Relaxed structures: R-3m PdCoO2(01-15) on Fm-3m NdSb(100)

5 cells of PdCoO2(01-15) on 5 of NdSb(100), with [5-501] along [01-3]; the film is strained by +1.4% and −0.5% in the plane and −0.3% along its normal. The learned potential PET-MAD placed the film on the substrate, for up to three pairs of terminations. DFT then relaxed up to 6 Å on each side of the interface, with the rest of the substrate held and the rest of the film rigid, and the same atoms of each slab alone.

The interface (30 Co, 20 Nd, 60 O, 30 Pd and 20 Sb atoms), relaxed in r2SCAN+rVV10:
160
Lattice="4.5158 9.0317 0 -9.0317 4.5158 0 0 0 38.4" pbc="T T F"
Sb -0.003 0.017 7.696
Sb -4.519 4.532 7.696
Sb -0.003 4.532 7.696
Sb -4.519 9.048 7.696
Sb -0.003 9.048 7.696
Nd -2.258 2.276 7.851
Nd -6.774 6.792 7.851
Nd -2.258 6.792 7.851
Nd 2.258 6.792 7.851
Nd -2.258 11.307 7.851
Nd 0 0.011 11.011
Sb -2.262 2.27 11.028
Nd -4.516 4.527 11.011
Nd 0 4.527 11.011
Sb -6.778 6.786 11.028
Sb -2.262 6.786 11.028
Sb 2.254 6.786 11.028
Nd -4.516 9.043 11.011
Nd 0 9.043 11.011
Sb -2.262 11.302 11.028
Nd -2.246 6.788 14.082
Sb 4.501 9.03 14.067
Nd -2.215 11.269 14.132
Nd -2.27 2.309 14.235
Sb -0.021 4.529 14.22
Nd 2.223 6.743 14.224
Nd -6.794 6.807 14.213
Sb -4.522 4.542 14.332
Sb -4.532 9.023 14.28
Sb 0.031 9.033 14.306
Sb -2.36 6.601 17.141
Nd -4.383 13.445 17.076
Sb -2.201 11.056 17.218
Sb 2.526 6.839 17.527
Sb -6.976 6.878 17.461
Sb -2.008 2.195 17.672
Nd -4.483 8.956 17.655
Nd 0.165 8.948 17.914
Nd -5.095 4.421 18.105
Pd -2.174 4.591 18.603
Nd 0.684 4.838 18.918
Pd 0.196 1.681 19.296
Pd -3.245 12.327 19.33
Pd -2.265 9.711 19.411
Pd -1.446 7.075 19.478
O -4.574 3.005 20.142
O 0.798 9.248 20.119
O -5.487 5.563 20.196
O -6.516 8.402 20.203
Co -2.977 1.972 20.284
O 1.625 6.524 20.342
Co 2.398 8.251 20.337
Co -4.918 7.328 20.406
O -4.172 9.091 20.375
Co -5.781 10.122 20.399
O -1.372 0.98 20.488
Co -3.836 4.686 20.517
O -5.012 11.843 20.51
O -2.218 3.7 20.55
O -3.25 6.466 20.604
Pd -7.081 5.122 21.329
Pd 1.036 3.325 21.443
Pd -0.706 8.766 21.405
Pd -1.579 11.493 21.375
Pd 0.113 6.059 21.533
O -2.907 2.003 22.238
O 2.516 8.338 22.237
O -4.72 7.466 22.277
Co -3.971 9.19 22.35
O -5.588 10.133 22.262
Co -1.276 1.042 22.368
Co -2.177 3.749 22.428
O -3.81 4.729 22.37
Co -3.107 6.491 22.441
Co -4.88 11.893 22.37
O -0.552 2.786 22.527
O -8.668 4.611 22.488
O -2.333 8.23 22.505
O -3.219 10.945 22.481
O -1.487 5.512 22.558
Pd -5.377 4.206 23.423
Pd 1.881 5.104 23.407
Pd -6.256 6.913 23.405
Pd 0.981 7.846 23.416
Pd 0.073 10.536 23.396
O -3.851 9.232 24.244
O -1.148 1.091 24.267
O -2.041 3.802 24.301
O -2.94 6.533 24.315
O -4.755 11.934 24.265
Co -0.417 2.835 24.402
Co -8.549 4.648 24.388
Co -1.323 5.557 24.416
Co -2.218 8.277 24.395
Co -3.124 10.975 24.382
O -6.932 3.686 24.522
O 0.31 4.587 24.522
O -7.821 6.39 24.52
O -0.591 7.311 24.527
O -1.494 10.02 24.517
Pd -3.608 3.287 25.403
Pd -4.511 5.997 25.403
Pd 2.714 6.9 25.403
Pd -5.414 8.706 25.403
Pd 1.811 9.61 25.403
O -0.286 2.89 26.277
O -8.414 4.696 26.277
O -1.189 5.599 26.277
O -2.092 8.309 26.277
O -2.995 11.018 26.277
Co -6.786 3.733 26.41
Co 0.439 4.636 26.41
Co -7.689 6.442 26.41
Co -0.464 7.346 26.41
Co -1.367 10.055 26.41
O -5.169 2.766 26.525
O -6.072 5.476 26.525
O 1.153 6.379 26.525
O -6.975 8.185 26.525
O 0.25 9.088 26.525
Pd -1.849 2.368 27.389
Pd -2.752 5.078 27.389
Pd -3.655 7.787 27.389
Pd 3.57 8.69 27.389
Pd -4.559 10.497 27.389
O -6.661 3.777 28.302
O 0.564 4.68 28.302
O -7.564 6.486 28.302
O -0.339 7.39 28.302
O -1.242 10.099 28.302
Co -5.033 2.814 28.431
Co -5.936 5.524 28.431
Co 1.289 6.427 28.431
Co -6.839 8.233 28.431
Co 0.386 9.136 28.431
O -3.414 1.848 28.505
O -4.317 4.558 28.505
O -5.22 7.267 28.505
O 2.005 8.17 28.505
O -6.123 9.977 28.505
Pd -0.153 1.429 29.364
Pd -1.056 4.139 29.364
Pd -1.959 6.848 29.364
Pd -2.862 9.558 29.364
Pd -3.765 12.267 29.364
Co -3.184 1.926 30.316
O -4.801 2.892 30.284
Co -4.087 4.636 30.316
O -5.705 5.602 30.284
O 1.521 6.505 30.284
Co -4.991 7.345 30.316
Co 2.235 8.248 30.316
O -6.608 8.311 30.284
O 0.618 9.214 30.284
Co -5.894 10.055 30.316
O -1.635 0.936 30.526
O -2.538 3.646 30.526
O -3.441 6.355 30.526
O -4.344 9.065 30.526
O -5.247 11.774 30.526

The strained slab of R-3m PdCoO2(01-15) alone (30 Co, 60 O and 30 Pd atoms), relaxed in r2SCAN+rVV10:
120
Lattice="4.5158 9.0317 0 -9.0317 4.5158 0 0 0 24" pbc="T T F"
Pd 0.001 4.264 6.519
Pd -8.127 6.071 6.519
Pd -0.902 6.974 6.519
Pd -1.805 9.683 6.519
Pd -2.708 12.393 6.519
O -4.031 2.921 7.213
O -4.935 5.631 7.212
O 2.291 6.534 7.212
O -5.838 8.34 7.213
O 1.388 9.243 7.213
O -0.817 0.982 7.44
Co -2.476 1.935 7.399
O -1.721 3.692 7.44
Co -3.379 4.644 7.399
O -2.624 6.401 7.44
Co -4.282 7.354 7.399
Co 2.943 8.257 7.399
O -3.527 9.111 7.44
Co -5.185 10.063 7.399
O -4.43 11.82 7.44
Pd -6.427 5.133 8.393
Pd 0.799 6.036 8.393
Pd -7.33 7.843 8.393
Pd -0.105 8.746 8.393
Pd -1.008 11.455 8.393
O -2.258 2.007 9.23
O -3.161 4.717 9.23
O -4.064 7.426 9.23
O 3.161 8.33 9.23
O -4.967 10.136 9.23
Co -0.635 1.043 9.338
Co -1.538 3.753 9.338
Co -2.441 6.462 9.338
Co -3.344 9.172 9.338
Co -4.247 11.881 9.338
O 0.094 2.791 9.468
O -8.034 4.598 9.468
O -0.809 5.501 9.468
O -1.712 8.21 9.468
O -2.615 10.92 9.468
Pd -4.718 4.198 10.359
Pd 2.507 5.101 10.359
Pd -5.621 6.907 10.359
Pd 1.604 7.81 10.359
Pd 0.701 10.52 10.359
O -0.503 1.087 11.225
O -1.406 3.797 11.225
O -2.309 6.506 11.225
O -3.212 9.216 11.225
O -4.115 11.925 11.225
Co 0.221 2.833 11.349
Co -7.908 4.64 11.349
Co -0.683 5.543 11.349
Co -1.586 8.252 11.349
Co -2.489 10.962 11.349
O -6.28 3.677 11.473
O 0.945 4.58 11.473
O -7.183 6.386 11.473
O 0.042 7.29 11.473
O -0.861 9.999 11.473
Pd -2.969 3.275 12.355
Pd -3.873 5.985 12.355
Pd 3.353 6.888 12.355
Pd -4.776 8.694 12.355
Pd 2.45 9.598 12.355
O 0.352 2.878 13.229
O -7.776 4.684 13.229
O -0.551 5.588 13.229
O -1.454 8.297 13.229
O -2.357 11.007 13.229
Co -6.148 3.721 13.362
Co 1.077 4.624 13.362
Co -7.051 6.43 13.362
Co 0.174 7.334 13.362
Co -0.729 10.043 13.362
O -4.53 2.754 13.477
O -5.434 5.464 13.477
O 1.792 6.367 13.477
O -6.337 8.173 13.477
O 0.889 9.076 13.477
Pd -1.211 2.356 14.341
Pd -2.114 5.066 14.341
Pd -3.017 7.775 14.341
Pd 4.208 8.678 14.341
Pd -3.92 10.485 14.341
O -6.023 3.765 15.254
O 1.203 4.668 15.254
O -6.926 6.474 15.254
O 0.299 7.378 15.254
O -0.604 10.087 15.254
Co -4.394 2.802 15.383
Co -5.298 5.512 15.383
Co 1.928 6.415 15.383
Co -6.201 8.221 15.383
Co 1.025 9.124 15.383
O -2.776 1.836 15.457
O -3.679 4.546 15.457
O -4.582 7.255 15.457
O 2.643 8.158 15.457
O -5.485 9.965 15.457
Pd 0.486 1.417 16.316
Pd -0.417 4.127 16.316
Pd -1.321 6.836 16.316
Pd -2.224 9.546 16.316
Pd -3.127 12.255 16.316
O -4.163 2.88 17.236
O -5.066 5.59 17.236
O 2.159 6.493 17.236
O -5.969 8.299 17.236
O 1.256 9.202 17.236
Co -2.546 1.914 17.268
Co -3.449 4.624 17.268
Co -4.352 7.333 17.268
Co 2.873 8.236 17.268
Co -5.255 10.043 17.268
O -0.996 0.924 17.478
O -1.899 3.634 17.478
O -2.802 6.343 17.478
O -3.706 9.053 17.478
O -4.609 11.762 17.478

The interface (30 Co, 20 Nd, 60 O, 30 Pd and 20 Sb atoms), relaxed in r2SCAN+rVV10:
160
Lattice="4.5158 9.0317 0 -9.0317 4.5158 0 0 0 38.4" pbc="T T F"
Sb -0.003 0.017 7.66
Sb -4.519 4.532 7.66
Sb -0.003 4.532 7.66
Sb -4.519 9.048 7.66
Sb -0.003 9.048 7.66
Nd -2.258 2.276 7.816
Nd -6.774 6.792 7.816
Nd -2.258 6.792 7.816
Nd 2.258 6.792 7.816
Nd -2.258 11.307 7.816
Nd 0 0.011 10.975
Sb -2.262 2.27 10.992
Nd -4.516 4.527 10.975
Nd 0 4.527 10.975
Sb -6.778 6.786 10.992
Sb -2.262 6.786 10.992
Sb 2.254 6.786 10.992
Nd -4.516 9.043 10.975
Nd 0 9.043 10.975
Sb -2.262 11.302 10.992
Nd -2.246 6.775 14.141
Nd 2.263 6.822 14.147
Sb -4.534 9.034 14.085
Nd -2.255 2.27 14.175
Sb -9.022 4.519 14.222
Nd -6.774 6.759 14.228
Sb 0.013 9.023 14.229
Nd -2.249 11.288 14.187
Sb -4.528 4.511 14.267
Sb 0.024 4.56 14.259
Sb -2.281 2.172 17.241
Nd -4.663 9.054 17.232
Sb -2.345 6.774 17.329
Sb -2.408 11.224 17.387
Sb -6.714 6.809 17.518
Nd -0.04 4.398 17.677
Nd -8.809 4.677 17.654
Sb 2.022 6.925 17.719
Nd -4.491 4.484 17.924
Nd -0.461 9.006 18.593
O 3.267 7.058 19.478
O -4.753 8.96 19.519
O -3.114 3.644 19.646
Co -1.556 2.519 19.727
O -3.942 6.192 19.657
Co -3.166 7.939 19.726
O 2.231 9.796 19.727
Co -3.993 10.724 19.653
O -0.675 4.28 19.839
Co -2.28 5.344 19.766
O 0.023 1.466 19.855
O -2.377 9.689 19.921
O -3.53 12.541 19.899
O -1.486 7.096 19.961
Co 3.733 8.803 20.053
Pd -6.322 8.449 20.725
Pd -4.601 3.062 20.849
Pd 1.744 6.581 20.753
Pd -5.455 5.727 20.853
Pd 0.817 9.382 20.994
O -4.025 10.741 21.624
O -1.29 2.628 21.678
O -2.175 5.31 21.669
O -3.116 8.03 21.67
Co 0.335 1.67 21.771
Co -0.552 4.356 21.76
Co -1.477 7.068 21.817
O 4.152 8.967 21.816
Co -2.401 9.769 21.8
Co -3.289 12.497 21.788
O 1.102 3.411 21.866
O -7.065 5.213 21.917
O 0.17 6.118 21.914
O -1.668 11.52 21.918
O -0.792 8.81 21.991
Pd -2.826 2.134 22.848
Pd -3.737 4.817 22.812
Pd -4.651 7.531 22.808
Pd -5.555 10.22 22.776
Pd 2.586 8.413 22.873
O 0.47 1.716 23.663
O -0.436 4.403 23.652
O -1.347 7.104 23.705
O -2.264 9.836 23.693
O -3.145 12.536 23.681
Co 1.198 3.452 23.783
Co -6.941 5.257 23.798
Co 0.286 6.148 23.801
Co -0.643 8.86 23.829
Co -1.527 11.575 23.803
O -5.309 4.294 23.929
O 1.92 5.194 23.922
O -6.212 7.005 23.928
O 0.996 7.894 23.939
O 0.103 10.614 23.936
Pd -1.099 1.18 24.807
Pd -2.003 3.889 24.807
Pd -2.906 6.599 24.807
Pd -3.809 9.309 24.807
Pd -4.712 12.018 24.807
O 1.319 3.492 25.689
O -6.81 5.298 25.689
O 0.416 6.201 25.689
O -0.488 8.911 25.689
O -1.391 11.62 25.689
Co -5.182 4.335 25.811
Co 2.043 5.238 25.811
Co -6.085 7.044 25.811
Co 1.14 7.947 25.811
Co 0.237 10.657 25.811
O -3.557 3.371 25.942
O -4.46 6.08 25.942
O 2.765 6.983 25.942
O -5.363 8.79 25.942
O 1.862 9.693 25.942
Pd -0.245 2.97 26.803
Pd -8.373 4.776 26.803
Pd -1.148 5.679 26.803
Pd -2.051 8.389 26.803
Pd -2.954 11.098 26.803
O -5.056 4.377 27.691
O 2.169 5.28 27.691
O -5.959 7.087 27.691
O 1.266 7.99 27.691
O 0.363 10.699 27.691
Co -3.428 3.414 27.829
Co -4.331 6.124 27.829
Co 2.894 7.027 27.829
Co -5.234 8.833 27.829
Co 1.991 9.737 27.829
O -1.799 2.452 27.942
O -2.703 5.161 27.942
O -3.606 7.871 27.942
O 3.62 8.774 27.942
O -4.509 10.58 27.942
Pd -6.672 3.84 28.77
Pd 0.554 4.743 28.77
Pd -7.575 6.549 28.77
Pd -0.349 7.452 28.77
Pd -1.253 10.162 28.77
O -3.243 3.478 29.726
O -4.146 6.187 29.726
O 3.079 7.09 29.726
O -5.049 8.897 29.726
O 2.176 9.8 29.726
Co -1.583 2.526 29.779
Co -2.486 5.235 29.779
Co -3.389 7.945 29.779
Co 3.836 8.848 29.779
Co -4.293 10.654 29.779
O -0.029 1.538 29.976
O -0.932 4.247 29.976
O -1.835 6.957 29.976
O -2.738 9.666 29.976
O -3.641 12.376 29.976
Pd -4.965 2.905 30.636
Pd -5.869 5.615 30.636
Pd 1.357 6.518 30.636
Pd -6.772 8.324 30.636
Pd 0.454 9.227 30.636

The strained slab of R-3m PdCoO2(01-15) alone (30 Co, 60 O and 30 Pd atoms), relaxed in r2SCAN+rVV10:
120
Lattice="4.5158 9.0317 0 -9.0317 4.5158 0 0 0 24" pbc="T T F"
O -3.048 3.542 6.547
O -3.952 6.252 6.547
O 3.274 7.155 6.546
O -4.855 8.961 6.546
O 2.371 9.864 6.546
Co -1.491 2.556 6.735
Co -2.395 5.265 6.735
Co -3.298 7.975 6.735
Co 3.928 8.878 6.735
Co -4.201 10.684 6.735
O 0.137 1.593 6.77
O -0.766 4.303 6.77
O -1.669 7.012 6.77
O -2.572 9.722 6.77
O -3.476 12.431 6.77
Pd -4.542 3.044 7.691
Pd -5.445 5.753 7.691
Pd 1.78 6.657 7.691
Pd -6.348 8.463 7.691
Pd 0.877 9.366 7.691
Co 0.335 1.659 8.626
O -1.289 2.623 8.551
Co -0.568 4.369 8.626
O -2.192 5.332 8.551
Co -1.471 7.078 8.626
O -3.095 8.042 8.551
O 4.13 8.945 8.551
Co -2.375 9.788 8.626
O -3.999 10.752 8.551
Co -3.278 12.497 8.626
O 1.063 3.407 8.758
O -7.065 5.214 8.758
O 0.161 6.117 8.758
O -0.743 8.826 8.758
O -1.646 11.536 8.758
Pd -2.844 2.105 9.663
Pd -3.747 4.814 9.663
Pd -4.651 7.524 9.663
Pd 2.575 8.427 9.663
Pd -5.554 10.233 9.663
O 0.471 1.704 10.53
O -0.432 4.414 10.53
O -1.336 7.123 10.53
O -2.239 9.833 10.53
O -3.142 12.542 10.53
Co 1.188 3.449 10.639
Co -6.941 5.255 10.639
Co 0.285 6.158 10.639
Co -0.619 8.868 10.639
Co -1.522 11.577 10.639
O -5.309 4.293 10.771
O 1.916 5.197 10.771
O -6.212 7.003 10.77
O 1.013 7.906 10.771
O 0.11 10.616 10.771
Pd -1.09 1.184 11.648
Pd -1.994 3.893 11.648
Pd -2.897 6.603 11.648
Pd -3.8 9.312 11.648
Pd -4.703 12.022 11.648
O 1.328 3.495 12.53
O -6.801 5.302 12.53
O 0.425 6.205 12.53
O -0.479 8.915 12.53
O -1.382 11.624 12.53
Co -5.173 4.338 12.651
Co 2.052 5.242 12.651
Co -6.076 7.048 12.651
Co 1.149 7.951 12.651
Co 0.246 10.661 12.651
O -3.548 3.375 12.783
O -4.451 6.084 12.783
O 2.774 6.987 12.783
O -5.354 8.794 12.783
O 1.871 9.697 12.783
Pd -0.236 2.973 13.644
Pd -8.364 4.78 13.644
Pd -1.139 5.683 13.644
Pd -2.042 8.393 13.644
Pd -2.945 11.102 13.644
O -5.047 4.381 14.532
O 2.178 5.284 14.532
O -5.95 7.091 14.532
O 1.275 7.994 14.532
O 0.372 10.703 14.532
Co -3.419 3.418 14.67
Co -4.322 6.128 14.67
Co 2.903 7.031 14.67
Co -5.225 8.837 14.67
Co 2 9.74 14.67
O -1.79 2.456 14.783
O -2.694 5.165 14.783
O -3.597 7.875 14.783
O 3.629 8.778 14.783
O -4.5 10.584 14.783
Pd -6.663 3.843 15.61
Pd 0.563 4.747 15.61
Pd -7.566 6.553 15.61
Pd -0.34 7.456 15.61
Pd -1.244 10.165 15.61
Co -1.574 2.53 16.62
O -3.234 3.481 16.567
Co -2.477 5.239 16.62
O -4.137 6.191 16.567
O 3.088 7.094 16.567
Co -3.38 7.949 16.62
O -5.04 8.9 16.567
Co 3.845 8.852 16.62
O 2.185 9.804 16.567
Co -4.284 10.658 16.62
O -0.02 1.541 16.816
O -0.923 4.251 16.816
O -1.826 6.96 16.816
O -2.729 9.67 16.816
O -3.632 12.379 16.816
Pd -4.956 2.909 17.477
Pd -5.86 5.619 17.477
Pd 1.366 6.522 17.477
Pd -6.763 8.328 17.477
Pd 0.463 9.231 17.477
